Relaxed structures: Pnma CaTiO3(100) on Fd-3m La2Zr2O7(110)

2 cells of CaTiO3(100) on 1 of La2Zr2O7(110), with [010] along [1-10]; the film is strained by +0.5% and +0.1% in the plane and −0.1% along its normal. The learned potential PET-MAD placed the film on the substrate, for up to three pairs of terminations. DFT then relaxed up to 6 Å on each side of the interface, with the rest of the substrate held and the rest of the film rigid, and the same atoms of each slab alone.

The strained slab of Pnma CaTiO3(100) alone (28 Ca, 84 O and 28 Ti atoms), relaxed in r2SCAN+rVV10:
140
Lattice="7.6252 0 0 0 10.7837 0 0 0 32" pbc="T T F"
O 2.357 0.088 6.927
O 5.956 0.087 6.927
O 2.357 5.48 6.927
O 5.956 5.479 6.927
O 4.156 3.397 7.589
O 4.156 8.789 7.589
Ca 0.344 1.032 7.713
Ca 0.344 6.424 7.713
O 0.344 3.898 7.854
Ti 2.334 4.013 7.882
Ti 5.979 4.013 7.882
O 0.344 9.289 7.854
Ti 2.334 9.405 7.882
Ti 5.979 9.405 7.882
Ca 4.157 1.172 8.009
Ca 4.157 6.564 8.009
O 2.032 2.124 8.933
O 6.281 2.124 8.933
O 2.032 7.516 8.933
O 6.281 7.516 8.933
O 2.533 4.832 9.497
O 5.78 4.832 9.497
O 2.533 10.224 9.497
O 5.78 10.224 9.497
Ca 0.344 3.76 10.324
Ca 0.344 9.152 10.324
Ti 2.245 1.172 10.535
Ti 6.068 1.171 10.536
O 4.156 1.484 10.49
Ti 2.245 6.564 10.535
Ti 6.068 6.562 10.536
O 4.156 6.875 10.49
O 0.344 0.69 10.603
O 0.344 6.081 10.603
Ca 4.156 3.862 10.855
Ca 4.156 9.254 10.855
O 1.932 2.659 11.686
O 6.381 2.658 11.686
O 6.381 8.05 11.686
O 1.932 8.051 11.686
O 2.545 5.348 12.145
O 5.768 5.347 12.145
O 2.545 10.74 12.145
O 5.768 10.739 12.145
Ca 0.345 1.152 13.059
Ca 0.345 6.544 13.059
O 4.156 3.4 13.178
O 4.156 8.792 13.178
Ti 2.25 3.811 13.276
Ti 6.063 3.808 13.276
Ti 2.25 9.202 13.276
Ti 6.063 9.2 13.276
O 0.344 4.217 13.373
O 0.344 9.609 13.373
Ca 4.156 1.075 13.493
Ca 4.156 6.467 13.493
O 1.95 2.245 14.418
O 6.363 2.247 14.419
O 1.95 7.637 14.418
O 6.363 7.639 14.419
O 2.549 4.944 14.849
O 5.76 4.942 14.848
O 2.549 10.336 14.849
O 5.76 10.333 14.848
Ca 0.343 3.769 15.777
Ca 0.343 9.161 15.777
O 4.157 1.521 15.897
O 4.157 6.912 15.897
Ti 2.25 1.112 15.993
Ti 6.064 1.113 15.993
Ti 2.25 6.504 15.993
Ti 6.064 6.505 15.993
O 0.344 0.704 16.089
O 0.344 6.095 16.089
Ca 4.158 3.849 16.211
Ca 4.158 9.241 16.211
O 1.948 2.676 17.137
O 6.363 2.676 17.136
O 1.948 8.067 17.137
O 6.363 8.068 17.136
O 2.551 5.374 17.569
O 5.765 5.37 17.566
O 2.551 10.765 17.569
O 5.765 10.762 17.566
Ca 0.345 1.152 18.494
Ca 0.345 6.544 18.494
O 4.156 3.4 18.614
O 4.156 8.792 18.614
Ti 2.25 3.811 18.712
Ti 6.063 3.808 18.712
Ti 2.25 9.202 18.712
Ti 6.063 9.2 18.712
O 0.344 4.217 18.809
O 0.344 9.609 18.809
Ca 4.156 1.075 18.929
Ca 4.156 6.467 18.929
O 1.95 2.245 19.854
O 6.363 2.247 19.855
O 1.95 7.637 19.854
O 6.363 7.639 19.855
O 2.563 4.938 20.294
O 5.748 4.939 20.292
O 2.563 10.329 20.294
O 5.748 10.331 20.292
Ca 0.344 3.723 21.14
Ca 0.344 9.115 21.14
O 4.157 1.509 21.365
O 4.157 6.901 21.365
O 0.345 0.716 21.518
Ti 2.254 1.032 21.46
Ti 6.058 1.033 21.461
O 0.345 6.108 21.518
Ti 2.254 6.424 21.46
Ti 6.058 6.425 21.461
Ca 4.156 3.827 21.652
Ca 4.156 9.219 21.652
O 1.979 2.764 22.491
O 6.335 2.763 22.491
O 1.979 8.156 22.491
O 6.335 8.155 22.491
O 2.473 0.08 23.053
O 5.838 0.079 23.052
O 2.473 5.471 23.053
O 5.838 5.471 23.052
Ca 0.343 1.021 24.002
Ca 0.343 6.413 24.002
Ti 2.171 3.58 24.105
Ti 6.141 3.579 24.105
O 4.157 3.7 24.145
Ti 2.171 8.972 24.105
Ti 6.141 8.971 24.105
O 4.157 9.092 24.145
Ca 4.155 1.164 24.294
Ca 4.155 6.556 24.294
O 0.344 4.183 24.394
O 0.344 9.575 24.394
O 2.147 2.114 25.066
O 6.164 2.112 25.066
O 2.147 7.505 25.066
O 6.164 7.504 25.066
